Relaxed structures: I-42m Zr3GeO8(001) on Fm-3m BaTe(100)

1 cell of Zr3GeO8(001) on 1 of BaTe(100), with [100] along [011]; the film is strained by −0.9% and −0.9% in the plane and +0.8% along its normal. The learned potential PET-MAD placed the film on the substrate, for up to three pairs of terminations. DFT then relaxed up to 6 Å on each side of the interface, with the rest of the substrate held and the rest of the film rigid, and the same atoms of each slab alone.

The interface (6 Ba, 4 Ge, 32 O, 6 Te and 12 Zr atoms), relaxed in r2SCAN+rVV10:
60
Lattice="4.9642 0 0 0 4.9642 0 0 0 53.76" pbc="T T F"
Te 0.005 0.005 6.797
Ba 2.488 2.485 6.877
Ba 0.006 0.006 10.278
Te 2.486 2.489 10.298
Te 0 0 13.8
Ba 2.482 2.482 13.8
Ba 0 0 17.31
Te 2.482 2.482 17.31
Te 0.005 0.005 20.796
Ba 2.487 2.487 20.818
Ba 0.01 0.009 24.299
Te 2.492 2.491 24.302
O 1.069 1.064 26.696
O 3.92 3.917 26.695
Zr 2.494 2.491 27.526
Ge 0.012 0.009 27.622
O 3.862 1.125 28.448
O 1.127 3.857 28.448
O 1.495 1.49 29.254
O 3.494 3.492 29.254
Zr 2.496 0.01 30.201
Zr 0.013 2.492 30.196
O 4.005 0.986 31.142
O 0.986 3.998 31.142
O 1.44 1.425 31.899
O 3.551 3.559 31.899
Zr 0.014 0.01 32.831
Ge 2.496 2.492 32.832
O 3.566 1.443 33.776
O 1.422 3.538 33.777
O 0.989 0.981 34.507
O 3.998 3.999 34.506
Zr 2.496 0.012 35.466
Zr 0.014 2.494 35.466
O 3.469 1.516 36.425
O 1.522 3.471 36.425
O 1.062 1.082 37.156
O 3.929 3.904 37.156
Ge 0.014 0.01 38.1
Zr 2.496 2.492 38.099
O 3.904 1.056 39.045
O 1.083 3.925 39.044
O 1.516 1.517 39.774
O 3.471 3.463 39.775
Zr 2.496 0.011 40.734
Zr 0.014 2.494 40.733
O 4.005 0.989 41.693
O 0.987 3.998 41.693
O 1.432 1.421 42.438
O 3.562 3.565 42.438
Zr 0.015 0.01 43.379
Ge 2.496 2.492 43.359
O 3.569 1.429 44.276
O 1.427 3.557 44.279
O 1.015 1.004 45.096
O 3.983 3.978 45.096
Zr 2.5 0.01 46.004
Zr 0.018 2.492 46
O 3.653 1.34 46.974
O 1.339 3.651 46.975

The strained slab of I-42m Zr3GeO8(001) alone (4 Ge, 32 O and 12 Zr atoms), relaxed in r2SCAN+rVV10:
48
Lattice="4.9642 0 0 0 4.9642 0 0 0 33.6" pbc="T T F"
O 1.273 1.275 6.651
O 3.92 3.927 6.651
Ge 0.113 0.117 7.359
Zr 2.591 2.596 7.591
O 4.025 1.198 8.336
O 1.188 4.026 8.338
O 1.63 1.632 9.288
O 3.541 3.548 9.263
Zr 2.485 0.031 10.176
Zr 0.026 2.489 10.167
O 4.016 0.994 11.105
O 0.994 4.006 11.108
O 1.442 1.421 11.888
O 3.557 3.564 11.885
Zr 0.018 0.011 12.809
Ge 2.5 2.494 12.81
O 3.57 1.444 13.755
O 1.426 3.539 13.755
O 0.993 0.982 14.485
O 4.002 4 14.484
Zr 2.5 0.013 15.444
Zr 0.018 2.495 15.444
O 3.473 1.518 16.404
O 1.526 3.473 16.404
O 1.066 1.084 17.134
O 3.933 3.906 17.134
Ge 0.018 0.012 18.078
Zr 2.5 2.494 18.077
O 3.908 1.057 19.023
O 1.087 3.926 19.023
O 1.52 1.518 19.752
O 3.475 3.464 19.753
Zr 2.5 0.013 20.712
Zr 0.018 2.495 20.712
O 4.008 0.991 21.671
O 0.991 4 21.671
O 1.436 1.422 22.416
O 3.566 3.567 22.416
Ge 2.5 2.494 23.337
Zr 0.019 0.011 23.357
O 3.573 1.43 24.254
O 1.431 3.558 24.257
O 1.019 1.006 25.074
O 3.987 3.979 25.074
Zr 2.504 0.012 25.983
Zr 0.021 2.494 25.978
O 3.657 1.341 26.952
O 1.343 3.652 26.953

The interface (6 Ba, 4 Ge, 32 O, 6 Te and 12 Zr atoms), relaxed in r2SCAN+rVV10:
60
Lattice="4.9642 0 0 0 4.9642 0 0 0 53.76" pbc="T T F"
Te 0.005 0.005 6.707
Ba 2.488 2.485 6.786
Ba 0.006 0.006 10.187
Te 2.486 2.489 10.208
Te 0 0 13.709
Ba 2.482 2.482 13.709
Ba 0 0 17.22
Te 2.482 2.482 17.22
Ba 2.475 2.478 20.705
Te 4.957 4.96 20.738
Te 2.469 2.474 24.158
Ba 4.95 4.955 24.286
O 3.985 1.197 26.695
O 0.942 3.739 26.695
Zr 2.464 2.468 27.281
Zr 4.946 4.95 27.927
O 1.601 1.124 28.498
O 3.326 3.812 28.499
O 4.015 1.244 29.516
O 0.912 3.692 29.516
Zr 2.463 4.95 30.325
Ge 4.946 2.468 30.379
O 1.119 1.45 31.268
O 3.808 3.486 31.268
O 3.451 0.945 32.044
O 1.476 3.99 32.044
Zr 2.464 2.468 32.989
Zr 4.946 4.95 32.989
O 0.955 1.49 33.949
O 3.972 3.445 33.949
O 3.511 1.056 34.679
O 1.415 3.879 34.679
Zr 4.946 2.466 35.622
Ge 2.464 4.949 35.623
O 1.39 1.03 36.568
O 3.533 3.899 36.568
O 3.966 1.491 37.297
O 0.957 3.437 37.298
Zr 2.464 2.468 38.257
Zr 4.946 4.95 38.257
O 1.49 0.963 39.217
O 3.437 3.972 39.217
O 3.897 1.396 39.947
O 1.029 3.539 39.947
Ge 4.946 2.467 40.891
Zr 2.464 4.948 40.89
O 1.051 1.417 41.835
O 3.872 3.512 41.836
O 3.435 0.947 42.595
O 1.491 3.982 42.593
Zr 2.466 2.468 43.531
Zr 4.947 4.951 43.539
O 0.946 1.507 44.438
O 3.988 3.428 44.438
O 3.536 1.056 45.365
O 1.398 3.879 45.366
Zr 4.949 2.467 46.113
Ge 2.467 4.949 46.338
O 1.31 1.142 47.057
O 3.625 3.795 47.059

The strained slab of I-42m Zr3GeO8(001) alone (4 Ge, 32 O and 12 Zr atoms), relaxed in r2SCAN+rVV10:
48
Lattice="4.9642 0 0 0 4.9642 0 0 0 33.6" pbc="T T F"
O 3.795 1.318 6.655
O 1.123 3.612 6.655
Zr 2.458 2.464 7.615
Zr 4.941 4.947 7.617
O 1.465 0.977 8.521
O 3.454 3.95 8.522
O 3.875 1.393 9.345
O 1.045 3.533 9.345
Zr 2.46 4.945 10.242
Ge 4.942 2.462 10.26
O 1.048 1.395 11.181
O 3.871 3.529 11.181
O 3.438 0.956 11.931
O 1.482 3.968 11.932
Zr 2.46 2.462 12.884
Zr 4.942 4.944 12.883
O 0.951 1.484 13.844
O 3.969 3.439 13.844
O 3.508 1.05 14.574
O 1.411 3.872 14.574
Zr 4.942 2.46 15.517
Ge 2.46 4.943 15.518
O 1.386 1.024 16.463
O 3.53 3.893 16.462
O 3.962 1.485 17.192
O 0.953 3.431 17.193
Zr 2.46 2.462 18.151
Zr 4.942 4.944 18.152
O 1.486 0.957 19.111
O 3.433 3.966 19.111
O 3.893 1.39 19.842
O 1.026 3.533 19.842
Ge 4.942 2.461 20.786
Zr 2.46 4.942 20.785
O 1.048 1.411 21.73
O 3.869 3.506 21.731
O 3.431 0.941 22.49
O 1.487 3.977 22.488
Zr 2.463 2.462 23.426
Zr 4.944 4.945 23.434
O 0.943 1.501 24.333
O 3.984 3.422 24.333
O 3.533 1.05 25.26
O 1.394 3.873 25.261
Zr 4.946 2.461 26.008
Ge 2.463 4.943 26.233
O 1.306 1.136 26.952
O 3.621 3.789 26.954
